Relaxed crystal structures

GdTh5 (Cmmm), relaxed in r2SCAN:
{"group": "Cmmm", "cell": {"a": 5.046, "b": 15.259, "c": 5.028}, "sites": [["Gd", "2a", 0, 0, 0], ["Th", "2c", 0.5, 0, 0.5], ["Th", "4i", 0, 0.3318, 0], ["Th", "4j", 0, 0.1658, 0.5]]}
